Relaxed structures: Si0.875Sn0.125/Si on Si0.875Sn0.125(001)

Each layer is strained to the substrate's lattice, and an alloy is one quasirandom cell.

A superlattice of the two layers (Si91Sn5), relaxed in r2SCAN:
96
Lattice="7.8758 0 0 0 7.8758 0 0 0 32.6686" pbc="T T T"
Si 3.958 3.934 0.73
Si 7.86 3.968 0.691
Si 7.871 7.835 0.713
Si 3.949 7.87 0.751
Si 1.953 3.962 2.002
Si 5.929 3.95 2.085
Si 1.954 7.839 2.058
Si 5.929 7.851 2.09
Si 1.853 1.991 3.275
Si 6.029 1.963 3.387
Si 1.98 5.867 3.421
Si 5.902 5.899 3.477
Si 0.062 1.986 4.774
Sn 3.887 1.984 4.781
Si 0.031 5.879 4.77
Si 3.913 5.869 4.835
Si 0.144 7.858 6.058
Si 0.036 3.949 6.165
Si 3.786 7.765 6.208
Si 3.921 4.021 6.314
Sn 5.946 0.066 7.516
Si 5.957 3.887 7.524
Si 1.934 3.973 7.629
Si 1.917 7.832 7.62
Si 1.857 1.968 8.909
Si 6.036 2.098 9.006
Si 1.94 5.902 9.054
Sn 5.91 5.805 9.172
Si 0.036 2.002 10.422
Sn 3.919 1.995 10.427
Si 0.14 5.898 10.543
Si 3.781 5.893 10.562
Si 0.027 0.01 11.798
Si 0.057 3.948 11.842
Si 3.909 7.795 11.932
Si 3.883 4.03 11.976
Si 1.925 -0.001 13.235
Si 5.948 3.982 13.183
Si 5.947 7.841 13.176
Si 1.926 3.949 13.289
Si 1.851 1.961 14.544
Si 6.02 1.972 14.455
Si 1.935 5.923 14.623
Si 5.938 5.913 14.593
Si 7.851 1.967 15.943
Si 3.943 5.916 15.938
Sn 3.958 1.967 15.953
Si 7.867 5.916 15.978
Si 7.861 0.005 17.312
Si 7.865 3.94 17.303
Si 3.943 4.065 17.391
Si 3.947 7.755 17.402
Si 1.949 3.96 18.673
Si 5.923 3.965 18.688
Si 1.948 7.858 18.677
Si 5.923 7.853 18.698
Si 1.971 1.972 19.995
Si 5.901 1.973 20.003
Si 1.937 5.908 20.036
Si 5.936 5.907 20.052
Si 0 1.971 21.341
Si 3.935 1.971 21.345
Si 3.934 5.907 21.348
Si 0.002 5.907 21.4
Si 0.001 0.012 22.703
Si 3.936 0.001 22.687
Si 0.001 3.927 22.704
Si 3.936 3.937 22.688
Si 1.971 0.004 24.033
Si 5.904 0.004 24.031
Si 1.971 3.933 24.033
Si 5.904 3.933 24.031
Si 1.972 1.969 25.371
Si 5.904 1.968 25.372
Si 1.969 5.905 25.366
Si 5.907 5.906 25.367
Si 0.002 1.968 26.706
Si 3.936 1.968 26.705
Si 0.002 5.904 26.706
Si 3.937 5.904 26.705
Si 3.936 0.002 28.038
Si 0.003 3.935 28.047
Si 3.937 3.932 28.042
Si 0.004 7.875 28.043
Si 1.974 0 29.384
Si 5.904 0.002 29.369
Si 1.974 3.931 29.387
Si 5.904 3.93 29.378
Si 1.971 1.964 30.734
Si 5.909 1.96 30.72
Si 1.981 5.905 30.716
Si 5.897 5.909 30.695
Si 7.865 5.907 32.009
Si 3.947 1.96 32.069
Si 7.87 1.96 32.07
Si 3.951 5.907 32.064
